Relaxed structures: WSeS on MoS2

In the stack, the two sheets are strained by up to about 3% to share a cell.

The stack (Mo7S21Se7W7), relaxed in r2SCAN+rVV10:
42
Lattice="8.4825 0 0 -4.2413 7.3461 0 0 0 23.7303" pbc="T T F"
S 3.635 0.7 7.011
S 0.606 1.749 7.01
S 6.059 2.799 7.01
S 3.03 3.848 7.01
S 0 4.897 7.008
S -3.029 5.947 7.011
S 2.424 6.996 7.01
Mo 0 0 8.557
Mo 5.453 1.049 8.555
Mo 2.424 2.099 8.555
Mo -0.606 3.147 8.555
Mo 4.848 4.198 8.556
Mo 1.818 5.248 8.555
Mo -1.213 6.297 8.556
S 3.635 0.701 10.106
S 0.61 1.748 10.101
S 6.059 2.795 10.104
S 3.031 3.851 10.102
S -0.002 4.896 10.097
S -3.031 5.946 10.105
S 2.422 6.999 10.104
S 5.158 0.871 13.485
S -0.3 1.921 13.489
S 2.733 2.964 13.489
S 5.763 4.019 13.487
S 0.312 5.069 13.493
S 3.341 6.115 13.487
S -2.113 7.168 13.486
W 0.31 0.17 15.029
W 3.34 1.219 15.031
W 6.368 2.269 15.03
W 0.916 3.318 15.03
W 3.945 4.367 15.029
W -1.508 5.418 15.029
W 1.523 6.468 15.029
Se 5.157 0.869 16.741
Se -0.296 1.919 16.742
Se 2.733 2.969 16.741
Se 5.763 4.018 16.741
Se 0.31 5.067 16.742
Se 3.339 6.117 16.741
Se -2.113 7.166 16.741
